Relaxed structures from a DFT study of these cases:
- an In vacancy with added H near the interface of amorphous Al2O3 on amorphous In3GaZn2O8
- an In vacancy near the interface of amorphous Al2O3 on amorphous In3GaZn2O8

They can include metastable forms and reference structures, such as a clean host or a free molecule. Learned potentials proposed many of the starting structures, and made any amorphous part.

A periodic cell (Al52Ga10HIn29O158Zn20, charge -2), relaxed in HSE06:
270
Lattice="11 0 0 0 11 0 0 0 26.1985" pbc="T T T"
O 7.539 9.452 0.236
O 0.336 10.056 0.201
In 8.241 3.52 0.365
O 5.513 7.178 0.615
In 2.58 3.696 0.676
Zn 6.955 0.23 0.773
Zn 3.609 0.298 0.771
O 9.273 5.138 1.007
Ga 5.729 5.288 1.039
O 5.979 3.177 1.111
In 3.443 7.441 1.103
O 1.294 7.692 1.127
In 9.385 9.069 1.075
O 3.862 5.184 1.425
In 0.126 5.965 1.432
Zn 0.044 2.321 1.637
O 9.16 2.239 1.677
O 3.265 9.64 1.766
O 3.291 1.977 1.937
Zn 1.322 9.728 1.961
O 1.052 3.888 2.285
O 5.886 0.13 2.384
O 9.492 7.446 2.371
O 0.859 0.735 2.635
O 8.876 10.47 2.572
O 6.561 5.648 2.712
Zn 8.496 5.681 2.711
In 5.374 2.105 2.753
O 3.882 7.204 3.154
Ga 2.36 1.481 3.525
Zn 8.862 2.679 3.512
Zn 4.101 5.111 3.45
Ga 10.295 0.003 3.612
O 0.58 6.415 3.604
O 0.26 9.376 3.645
In 4.22 9.361 3.627
O 7.159 1.935 3.961
O 9.451 4.455 4.021
Ga 10.222 7.672 4.089
O 6.144 8.907 4.114
In 7.246 10.682 4.134
O 4.745 3.45 4.161
O 3.538 0.277 4.322
In 0.66 4.33 4.333
Zn 2.314 7.003 4.344
In 6.47 6.884 4.534
O 10.022 1.489 4.601
O 2.658 5.166 4.874
O 1.791 2.499 4.957
O 8.559 7.137 4.96
O 2.929 8.606 5.26
Zn 1.19 9.422 5.407
O 8.904 10.18 5.501
In 6.279 2.858 5.625
O 6.864 4.966 5.615
O 10.86 8.021 5.869
O 6.371 0.452 5.996
Zn 4.334 0.463 6.096
In 8.944 4.905 6.06
O 5.18 6.931 6.161
O 0.119 4.766 6.303
In 3.06 3.85 6.378
In 9.114 1.066 6.477
Zn 1.206 1.484 6.625
O 4.519 2.356 6.67
O 8.06 2.94 6.794
In 8.945 8.407 6.811
O 1.174 10.567 6.89
Zn 0.342 6.505 7.042
Zn 5.83 5.463 7.235
In 3.92 8.168 7.15
O 10.593 2.069 7.419
O 9.338 6.36 7.588
O 4.341 10.187 7.596
O 2.163 2.66 7.904
O 1.777 7.651 7.902
O 7.236 8.735 7.892
O 4.117 4.795 7.988
In 6.432 10.709 8.02
Ga 1.008 9.408 8.301
O 8.383 0.522 8.38
In 4.056 2.426 8.818
O 6.78 4.856 8.845
O 10.229 9.108 8.767
In 7.671 2.773 8.926
O 5.99 1.617 9.004
In 0.245 3.157 9.008
O 4.572 7.815 9.139
Zn 8.619 5.575 9.225
Zn 1.811 6.607 9.567
O 9.273 3.8 9.788
O 1.258 4.692 9.819
In 6.654 8.062 9.774
O 1.826 9.824 9.843
In 4.774 5.413 9.975
In 3.932 9.77 10.024
In 9.424 0.168 10.126
O 3.66 0.859 10.146
O 6.098 10.062 10.182
O 0.02 1.434 10.257
O 8.588 7.189 10.345
Ga 10.18 8.144 10.409
Zn 1.75 0.671 10.568
O 4.378 3.478 10.57
O 7.986 1.545 10.95
O 0.473 7.05 10.926
Zn 6.019 0.953 10.984
O 3.116 6.248 10.999
O 6.185 6.519 11.092
O 9.746 9.622 11.492
In 1.393 5.152 11.892
In 9.166 2.875 11.993
Ga 3.662 2.654 12.074
Zn 7.991 6.34 12.074
O 3.678 9.332 12.078
O 2.172 1.546 12.275
H 5.738 6.683 12.428
Zn 3.65 7.425 12.367
O 10.937 3.72 12.533
O 5.17 1.674 12.622
O 8.21 4.61 12.811
O 3.061 4.177 12.935
O 10.063 1.318 13.312
O 5.336 6.886 13.348
O 8.252 7.927 13.255
Ga 9.72 9.114 13.305
Ga 0.875 1.615 13.546
In 2.356 9.579 13.597
O 0.434 8.559 13.687
O 0.701 5.693 13.883
Zn 4.291 5.109 14.022
O 2.753 7.505 14.124
Ga 5.929 2.153 14.202
Al 10.885 4.22 14.255
In 6.517 8.426 14.251
O 7.762 2.39 14.391
O 5.841 4.002 14.367
O 1.396 0.107 14.548
Al 7.685 4.255 14.479
O 6.268 10.379 14.6
O 0.934 2.93 14.824
Al 0.907 7.167 14.753
O 9.371 9.993 14.903
In 9.202 1.092 15.246
O 9.447 4.33 15.323
O 7.347 5.747 15.514
O 10.258 7.282 15.685
O 3.053 9.423 15.73
O 5.277 1.599 15.892
O 4.018 5.842 15.889
Al 3.429 7.646 15.923
O 5.618 7.715 16.01
Al 6.137 0.038 16.191
Al 9.838 8.939 16.238
Al 1.815 10.577 16.226
Al 8.833 6.402 16.295
O 1.796 6.831 16.292
O 2.976 3.521 16.419
Al 5.736 5.886 16.421
Al 1.258 2.665 16.575
Al 2.373 5.178 16.697
O 7.791 0.414 16.763
O 10.401 2.053 16.761
O 8.276 8.17 16.795
O 2.069 1.144 16.909
Al 4.532 2.888 16.937
O 0.318 9.742 16.92
O 0.632 4.345 17.064
Al 9.773 3.705 17.206
O 5.691 4.226 17.261
O 5.537 9.869 17.393
Al 6.605 8.3 17.475
O 8.022 2.962 17.741
O 8.904 5.284 17.699
O 3.769 7.789 17.852
O 6.573 6.437 18.011
Al 7.241 4.51 18.119
Al 7.899 1.301 18.282
Al 4.095 9.431 18.308
O 2.605 10.293 18.276
O 4.228 2.025 18.438
O 2.526 5.33 18.465
Al 2.557 1.165 18.706
Al 0.833 9.666 18.66
O 1.433 2.606 18.791
Al 2.641 6.991 18.943
Al 1.047 4.412 19.03
O 10.195 3.555 19.119
O 6.485 0.678 19.175
O 1.296 8.059 19.197
O 6.807 8.593 19.245
O 9.291 0.951 19.336
O 10.136 9.152 19.272
O 0.743 0.248 19.545
Al 10.856 1.913 19.459
O 0.035 5.828 19.463
Al 7.181 6.862 19.71
O 7.445 4.783 19.885
Al 9.412 5.091 19.859
Al 10.625 7.505 19.917
Al 5.073 1.601 19.955
O 8.89 6.863 20.05
O 4.519 9.421 20.126
Al 9.463 10.43 20.233
Al 6.365 10.068 20.252
O 3.329 0.962 20.414
O 3.399 6.836 20.538
O 1.798 4.358 20.901
O 5.901 6.457 20.896
O 5.876 2.893 20.975
O 7.953 10.26 21.047
O 0.408 1.949 21.239
Al 6.118 4.693 21.309
Al 4.788 7.835 21.278
Al 0.922 0.242 21.422
O 5.549 0.424 21.374
O 2.058 9.883 21.549
Al 3.77 10.552 21.451
O 9.801 4.68 21.578
Al 2.906 5.54 21.62
O 0.103 7.495 21.634
O 10.381 10.463 21.725
O 6.125 8.849 21.97
Al 1.329 3.136 22.067
O 4.321 4.623 22.214
Al 6.479 1.737 22.288
Al 1.666 8.194 22.375
Al 0.062 5.789 22.469
O 3.582 8.287 22.585
Al 7.526 9.62 22.623
O 8.139 2.328 22.68
O 7.15 4.882 22.832
O 1.834 6.336 22.779
O 2.716 2.452 23.011
Al 8.812 4.154 22.954
O 0.58 4.066 23.324
O 3.953 10.949 23.27
O 0.981 0.456 23.431
O 8.938 8.927 23.439
Al 10.415 10.02 23.405
Al 4.104 3.431 23.506
O 7 0.108 23.551
O 5.55 2.415 23.678
O 9.749 5.912 23.714
Al 2.619 0.884 23.865
O 0.716 8.844 23.854
O 4.955 6.444 24.118
Al 8.521 1.524 24.232
Al 6.508 5.778 24.232
Al 4.088 7.91 24.21
Al 5.38 10.804 24.313
Al 9.191 7.406 24.378
O 9.797 0.327 24.551
O 9.323 3.372 24.587
O 7.501 7.14 24.823
O 5.327 9.109 24.81
Al 0.063 3.808 24.965
Al 0.512 0.581 25.334
O 3.978 3.379 25.297
O 2.767 8.043 25.35
O 2.336 0.601 25.543
O 7.433 1.792 25.619
Al 5.649 2.56 25.574
O 6.584 4.65 25.592
Al 0.967 8.408 25.614
O 5.161 0.75 25.803
O 10.208 7.792 25.754
Al 6.486 8.216 25.814
O 0.421 2.288 25.86
O 1.021 4.886 25.987

A periodic cell (Al52Ga10HIn29O158Zn20, charge -2), relaxed in HSE06:
270
Lattice="11 0 0 0 11 0 0 0 26.1985" pbc="T T T"
O 7.524 9.445 0.231
O 0.365 10.105 0.173
In 8.299 3.497 0.305
In 2.574 3.793 0.609
O 5.564 7.141 0.577
Zn 6.882 0.186 0.841
Zn 3.547 0.402 0.758
O 9.254 5.172 0.993
Ga 5.751 5.257 1.039
O 5.958 3.169 1.118
In 3.499 7.483 1.077
O 1.341 7.731 1.121
In 9.366 9.123 1.122
O 3.873 5.24 1.389
In 0.108 6.035 1.402
Zn 0.045 2.495 1.554
O 9.176 2.298 1.719
O 3.264 9.721 1.718
O 3.271 2.097 1.876
Zn 1.328 9.738 1.934
O 1.036 4.048 2.242
O 5.83 0.154 2.45
O 9.436 7.498 2.408
O 0.845 0.884 2.557
O 8.833 10.546 2.585
O 6.53 5.678 2.74
Zn 8.466 5.712 2.699
In 5.336 2.155 2.799
O 3.946 7.315 3.12
Zn 4.155 5.229 3.407
Ga 10.326 0.161 3.478
Ga 2.333 1.63 3.456
Zn 8.875 2.726 3.569
O 0.574 6.562 3.59
O 0.224 9.499 3.578
In 4.282 9.541 3.553
O 7.143 2.006 3.959
O 9.442 4.521 4.021
Ga 10.162 7.754 4.122
O 3.573 0.483 4.24
O 4.752 3.57 4.157
O 6.149 9.003 4.181
In 7.26 10.776 4.239
In 0.657 4.506 4.302
Zn 2.332 7.181 4.262
In 6.443 6.967 4.582
O 9.957 1.455 4.673
O 2.686 5.353 4.811
O 1.753 2.669 4.854
O 8.52 7.174 5.007
O 2.951 8.799 5.155
Zn 1.165 9.526 5.345
In 6.32 2.945 5.662
O 6.835 5.052 5.713
O 8.733 10.201 5.726
O 10.801 8.178 5.845
O 6.338 0.631 6.037
Zn 4.286 0.665 6.05
In 8.952 5.028 6.06
In 3.118 4.069 6.282
O 0.117 4.946 6.266
O 5.199 7.077 6.266
Zn 1.191 1.686 6.494
In 9.126 1.041 6.638
O 4.485 2.552 6.618
O 8.148 3.012 6.795
O 1.162 10.746 6.784
Zn 0.356 6.683 7.039
In 8.858 8.477 6.976
In 3.916 8.419 7.105
Zn 5.865 5.609 7.347
O 10.637 2.025 7.513
O 4.264 10.452 7.55
O 9.332 6.466 7.597
O 2.101 2.976 7.732
O 1.783 7.872 7.758
In 6.383 10.923 8.072
O 4.194 4.899 8.157
O 7.194 8.902 8.186
Ga 0.941 9.566 8.156
O 8.341 0.657 8.621
In 3.987 2.76 8.75
O 10.257 9.045 8.686
O 5.939 1.965 8.897
In 7.836 2.867 8.929
O 6.889 4.975 8.96
In 0.336 3.043 9.094
O 4.177 8.201 9.183
Zn 8.687 5.767 9.277
O 9.518 4.008 9.721
Zn 2.423 7.546 9.687
O 1.714 9.886 9.798
O 3.157 1.318 10.041
In 3.798 10.24 9.951
O 5.807 10.513 10.086
In 5.116 5.446 10.161
In 6.804 8.592 10.237
O 1.746 3.794 10.378
Ga 10.373 8.191 10.356
O 10.599 1.494 10.519
O 8.769 7.287 10.478
O 0.76 6.992 10.566
In 8.91 0.181 10.739
Zn 1.296 0.583 10.689
O 4.605 3.501 10.746
Zn 5.892 1.894 10.925
O 7.87 2.042 10.996
O 3.363 6.361 11.097
O 6.183 6.878 11.233
Ga 2.973 2.83 11.557
O 10.331 9.569 11.625
In 1.471 5.364 11.714
In 9.431 3.137 11.841
H 3.753 6.957 11.755
O 7.584 9.891 11.785
Zn 7.935 6.423 12.079
O 3.941 9.693 12.054
O 1.972 1.443 12.295
Zn 5.741 10.492 12.523
O 8.059 4.603 12.613
O 5.266 1.402 12.674
O 10.895 4.376 12.652
O 2.83 4.208 12.839
O 9.978 1.443 13.303
Ga 10.042 8.908 13.326
O 8.627 7.643 13.478
In 2.673 9.142 13.538
Ga 0.817 1.28 13.65
O 0.673 8.076 13.812
Zn 3.977 5.27 13.917
O 3.493 7.253 14.023
Ga 5.752 2.312 14.142
O 5.673 4.165 14.167
Al 7.57 4.271 14.259
Al 0.112 4.163 14.372
O 1.351 10.693 14.393
O 7.59 2.489 14.504
O 6.218 10.258 14.522
In 7.245 8.519 14.666
O 0.868 2.665 14.839
O 9.442 9.87 14.841
O 1.243 5.365 14.917
O 9.506 4.422 15.095
In 9.057 1.124 15.175
Al 0.829 7.032 15.228
O 7.37 5.656 15.436
O 3.153 9.313 15.642
O 5.151 1.569 15.793
Al 3.711 7.573 15.857
O 5.683 7.597 15.883
O 4.037 5.705 15.959
O 10.19 7.178 15.971
Al 6.018 0.021 16.101
Al 9.032 5.828 16.071
Al 1.817 10.386 16.1
Al 9.762 8.912 16.339
O 2.875 3.407 16.421
Al 5.773 5.739 16.351
Al 2.325 5.129 16.507
O 2.011 7.043 16.514
Al 1.205 2.519 16.614
O 7.681 0.389 16.657
O 8.067 8.497 16.682
O 2.002 0.957 16.832
O 10.285 1.896 16.762
Al 4.448 2.812 16.916
O 0.33 9.607 16.888
O 0.466 4.143 17.163
O 5.708 4.079 17.204
O 5.488 9.831 17.313
Al 9.737 3.441 17.47
Al 6.48 8.21 17.468
O 8.87 5.043 17.642
O 7.98 2.786 17.874
O 6.603 6.327 17.949
O 4.024 7.715 17.88
Al 7.213 4.361 18.127
Al 7.859 1.104 18.272
O 2.473 5.228 18.33
Al 4.132 9.374 18.334
O 2.608 10.149 18.25
O 4.194 1.882 18.39
Al 0.854 9.528 18.626
Al 2.523 1 18.658
O 1.384 2.435 18.737
Al 2.688 6.904 18.738
Al 1.076 4.294 18.992
O 1.312 7.916 19.148
O 6.454 0.511 19.186
O 6.768 8.492 19.226
O 10.14 9.007 19.214
O 9.284 0.751 19.297
O 10.125 3.369 19.278
O 0.754 0.102 19.538
Al 10.844 1.74 19.5
O 0.007 5.653 19.494
Al 7.178 6.758 19.653
Al 5.04 1.471 19.919
O 7.432 4.684 19.883
Al 9.386 4.971 19.95
Al 10.651 7.361 19.878
O 8.889 6.752 19.996
O 4.524 9.351 20.137
Al 9.464 10.252 20.225
Al 6.363 9.939 20.294
O 3.326 0.83 20.384
O 3.418 6.734 20.406
O 1.857 4.206 20.798
O 5.84 2.804 20.912
O 5.908 6.371 20.856
O 7.963 10.127 21.064
O 0.43 1.828 21.239
Al 4.773 7.73 21.213
Al 6.074 4.62 21.281
Al 0.93 0.123 21.417
O 5.541 0.336 21.403
Al 2.913 5.453 21.491
O 2.06 9.777 21.547
Al 3.766 10.442 21.472
O 0.095 7.409 21.601
O 9.711 4.651 21.689
O 10.392 10.342 21.708
O 6.126 8.747 21.944
Al 1.366 3.046 22.019
Al 6.402 1.692 22.235
O 4.321 4.552 22.153
Al 1.665 8.095 22.346
Al 0.087 5.731 22.499
O 3.598 8.196 22.534
Al 7.532 9.476 22.638
O 8.09 2.145 22.675
O 1.879 6.251 22.673
O 7.115 4.758 22.807
Al 8.689 3.881 22.897
O 2.747 2.37 22.959
O 0.64 4.014 23.247
O 3.929 10.861 23.295
O 0.971 0.364 23.423
Al 10.449 9.954 23.41
Al 4.101 3.389 23.478
O 8.969 8.852 23.455
O 7.012 10.965 23.61
O 5.539 2.347 23.657
O 0.724 8.748 23.842
Al 2.602 0.836 23.85
O 10.079 5.957 23.922
O 4.993 6.381 24.076
Al 8.329 1.207 24.209
Al 6.54 5.709 24.216
Al 4.114 7.84 24.168
Al 5.356 10.739 24.344
Al 9.282 7.373 24.448
O 9.774 0.259 24.529
O 9.268 3.485 24.539
O 7.559 7.069 24.792
O 5.357 9.034 24.774
Al 10.99 3.982 24.87
Al 0.465 0.655 25.323
O 3.993 3.391 25.257
O 2.804 8.034 25.319
O 2.292 0.722 25.532
O 7.423 1.742 25.631
Al 5.651 2.56 25.583
O 6.59 4.583 25.573
Al 0.994 8.425 25.618
O 5.144 0.727 25.803
O 0.314 2.383 25.778
Al 6.537 8.165 25.778
O 1.028 4.959 25.934
O 10.214 7.853 25.851

A periodic cell (Al52Ga10HIn29O158Zn20, charge +4), relaxed in HSE06:
270
Lattice="11 0 0 0 11 0 0 0 26.1985" pbc="T T T"
O 0.306 10.067 0.219
O 7.521 9.49 0.259
In 8.259 3.555 0.37
In 2.581 3.793 0.643
O 5.53 7.183 0.603
Zn 6.891 0.253 0.773
Zn 3.585 0.376 0.766
O 9.237 5.197 1.042
Ga 5.737 5.311 1.047
In 9.378 9.118 1.044
O 5.989 3.254 1.148
In 3.474 7.49 1.111
O 1.322 7.733 1.164
O 3.863 5.249 1.439
In 0.095 6.045 1.391
Zn 0.063 2.513 1.585
O 9.201 2.296 1.704
O 3.268 9.7 1.747
O 3.302 2.084 1.935
Zn 1.333 9.713 1.941
O 1.05 4.048 2.3
O 5.828 0.201 2.429
O 9.457 7.54 2.407
O 0.863 0.854 2.509
O 8.848 10.54 2.551
Zn 8.457 5.79 2.704
In 5.351 2.202 2.771
O 6.52 5.683 2.784
O 3.927 7.299 3.189
Ga 10.335 0.173 3.389
Zn 4.065 5.199 3.42
Ga 2.308 1.586 3.455
Zn 8.875 2.791 3.505
O 0.232 9.511 3.644
In 4.247 9.493 3.571
O 0.567 6.565 3.667
O 7.169 2.051 3.949
O 9.431 4.555 4.05
In 7.245 10.745 4.043
Ga 10.21 7.804 4.093
O 6.13 8.981 4.148
O 4.681 3.539 4.243
O 3.381 0.33 4.312
In 0.631 4.503 4.338
Zn 2.319 7.147 4.309
In 6.372 6.962 4.52
O 10.075 1.527 4.569
O 1.748 2.615 4.902
O 2.645 5.311 4.886
O 8.515 7.18 4.995
O 2.913 8.747 5.272
Zn 1.17 9.58 5.364
In 6.296 2.949 5.604
O 8.701 10.236 5.606
O 6.213 0.511 5.825
O 6.818 5.052 5.787
O 10.804 8.185 5.933
Zn 4.218 0.531 6.012
In 8.927 5.105 6.03
In 3.155 3.837 6.156
O 5.207 7.129 6.28
In 9.186 1.096 6.374
O 0.052 4.905 6.355
Zn 1.13 1.631 6.523
O 4.544 2.36 6.653
In 8.821 8.45 6.745
O 8.063 2.933 6.788
O 1.188 10.704 6.906
Zn 0.359 6.645 7.046
In 3.84 8.335 7.129
Zn 5.777 5.635 7.314
O 10.551 2.018 7.568
O 9.235 6.506 7.68
O 4.355 10.346 7.713
In 6.464 10.833 7.726
O 2.147 2.807 7.764
O 1.783 7.809 7.937
O 4.197 4.677 8.015
O 7.232 8.928 8.014
Ga 0.957 9.509 8.236
O 8.409 0.467 8.338
In 4.059 2.509 8.691
In 8.009 2.498 8.827
O 10.222 9.232 8.895
O 6.047 1.646 8.997
In 0.415 3.107 9.049
O 6.455 5.84 9.21
Zn 8.566 5.619 9.251
O 4.449 8.072 9.266
In 6.55 7.918 9.627
O 9.33 3.882 9.682
Zn 2.123 7.602 9.923
O 1.861 9.708 9.881
In 4.006 10.064 9.943
In 4.473 5.37 9.976
In 9.486 0.03 10.056
O 3.418 1.068 10.084
O 10.912 1.439 10.37
O 1.843 3.758 10.39
Ga 10.101 8.085 10.389
O 8.447 7.213 10.504
Zn 1.579 0.547 10.63
H 6.79 10.531 10.632
O 4.633 3.39 10.652
O 0.407 6.892 10.681
O 6.145 9.836 10.809
O 8.04 1.566 10.883
Zn 6.031 1.984 10.993
O 3.069 6.388 11.029
O 9.907 9.575 11.548
Ga 3.038 2.792 11.568
In 1.42 5.312 11.842
In 9.307 2.854 11.888
O 5.801 6.516 11.869
O 3.809 9.597 12.138
Zn 8.281 6.312 12.237
O 2.137 1.325 12.34
O 10.839 4.025 12.452
O 7.986 4.51 12.55
O 5.398 1.381 12.693
O 4.848 6.707 12.705
O 2.923 4.109 12.838
Zn 5.367 10.479 12.854
O 10.066 1.373 13.33
Ga 9.934 9.122 13.331
O 4.901 7.747 13.365
O 8.533 7.84 13.366
In 2.359 9.606 13.504
Ga 0.882 1.494 13.638
O 0.634 8.41 13.704
O 0.925 5.73 14.001
Ga 5.936 2.184 14.223
Al 0.003 4.261 14.183
O 5.737 4.01 14.269
Al 7.597 4.275 14.27
O 7.753 2.468 14.439
Zn 3.829 4.409 14.414
O 6.256 10.276 14.58
O 1.334 10.978 14.589
O 0.96 2.915 14.768
In 7.206 8.458 14.775
O 9.437 4.571 14.941
O 9.407 9.954 14.89
Al 0.713 7.138 14.958
In 9.164 1.127 15.24
O 7.327 5.831 15.298
O 3.054 9.225 15.474
O 4.056 5.876 15.812
O 10.155 7.293 15.81
O 5.243 1.559 15.855
Al 9.001 5.949 15.988
O 5.619 7.706 15.988
Al 3.653 7.655 16.139
Al 6.103 0.027 16.22
O 1.935 6.918 16.174
O 3.062 3.584 16.253
Al 1.899 10.488 16.259
Al 5.793 5.852 16.359
Al 9.785 8.995 16.387
Al 1.231 2.649 16.557
O 7.765 0.421 16.714
O 10.389 2.081 16.692
Al 2.319 5.203 16.693
O 8.09 8.522 16.711
O 2.109 1.142 16.825
Al 4.558 2.865 16.944
O 0.351 9.689 16.904
O 0.641 4.362 16.959
O 5.762 4.189 17.155
O 5.471 9.839 17.364
Al 9.759 3.552 17.461
O 8.874 5.123 17.512
Al 6.539 8.277 17.567
O 8.03 2.865 17.853
O 3.85 7.785 17.941
O 6.615 6.415 17.952
Al 7.252 4.444 18.135
O 2.631 10.223 18.083
Al 7.886 1.193 18.33
O 4.23 2.04 18.428
O 2.531 5.342 18.432
Al 4.131 9.447 18.446
Al 2.553 1.141 18.682
O 1.427 2.609 18.689
Al 0.853 9.629 18.659
Al 2.7 6.967 19.035
Al 1.113 4.397 19.131
O 6.457 0.581 19.163
O 10.219 3.504 19.203
O 1.334 8.023 19.17
O 10.153 9.116 19.218
O 9.346 0.856 19.295
O 6.784 8.548 19.29
O 0.027 5.777 19.429
O 0.859 0.239 19.483
Al 10.897 1.843 19.5
Al 7.197 6.803 19.725
O 7.497 4.784 19.864
Al 10.655 7.464 19.913
Al 5.083 1.56 19.968
Al 9.427 5.072 19.982
O 8.917 6.842 20.013
O 4.521 9.385 20.185
Al 9.456 10.35 20.247
O 3.37 0.873 20.34
Al 6.363 10.008 20.359
O 3.433 6.79 20.599
O 1.839 4.326 20.89
O 5.918 6.409 20.897
O 5.903 2.869 20.955
O 7.968 10.24 21.083
O 0.469 1.919 21.213
O 5.56 0.409 21.398
Al 6.096 4.658 21.363
Al 4.827 7.774 21.382
Al 0.954 0.21 21.452
O 2.068 9.851 21.522
Al 3.78 10.512 21.504
O 9.827 4.665 21.641
O 0.139 7.457 21.617
Al 2.923 5.511 21.69
O 10.417 10.417 21.693
O 6.162 8.835 21.984
Al 1.348 3.113 22.087
O 4.338 4.583 22.232
Al 6.496 1.724 22.31
Al 1.679 8.186 22.401
Al 0.085 5.791 22.541
O 3.59 8.326 22.6
O 8.152 2.325 22.696
Al 7.549 9.615 22.686
O 7.162 4.878 22.838
O 1.856 6.331 22.817
O 2.73 2.423 23.005
Al 8.801 4.127 22.99
O 0.62 4.071 23.321
O 3.954 10.953 23.294
O 0.981 0.437 23.398
Al 10.444 10.037 23.411
Al 4.11 3.397 23.526
O 8.975 8.934 23.473
O 7.016 0.119 23.58
O 5.56 2.401 23.691
O 9.782 5.911 23.766
Al 2.605 0.867 23.879
O 0.724 8.835 23.861
O 4.998 6.511 24.014
Al 6.523 5.802 24.23
Al 4.104 7.951 24.23
Al 8.511 1.518 24.26
Al 5.384 10.848 24.346
Al 9.219 7.407 24.415
O 9.812 0.344 24.557
O 9.329 3.385 24.606
O 7.522 7.155 24.84
O 5.34 9.145 24.828
Al 0.064 3.846 24.953
O 3.987 3.411 25.305
Al 0.49 0.609 25.376
O 2.78 8.052 25.365
O 2.304 0.593 25.548
Al 5.672 2.623 25.59
O 6.565 4.652 25.577
Al 0.986 8.418 25.622
O 7.435 1.825 25.655
O 5.161 0.8 25.836
O 0.445 2.335 25.846
O 10.239 7.769 25.801
Al 6.502 8.238 25.815
O 1.002 4.939 25.975
